Relaxed crystal structures

Fe2O(AsO4) (P2/c), relaxed in r2SCAN+U:
{"group": "P2/c", "cell": {"a": 5.565, "b": 5.526, "c": 13.627, "beta": 112.59}, "sites": [["Fe", "2a", 0, 0, 0], ["Fe", "2c", 0, 0.5, 0], ["Fe", "2e", 0, 0.2505, 0.25], ["Fe", "2f", 0.5, 0.2479, 0.25], ["As", "4g", 0.3836, 0.254, 0.8752], ["O", "4g", 0.0894, 0.2593, 0.122], ["O", "4g", 0.2405, 0.2587, 0.9635], ["O", "4g", 0.2892, 0.2544, 0.5723], ["O", "4g", 0.2953, 0.0004, 0.3023], ["O", "4g", 0.2954, 0.4962, 0.3002]]}
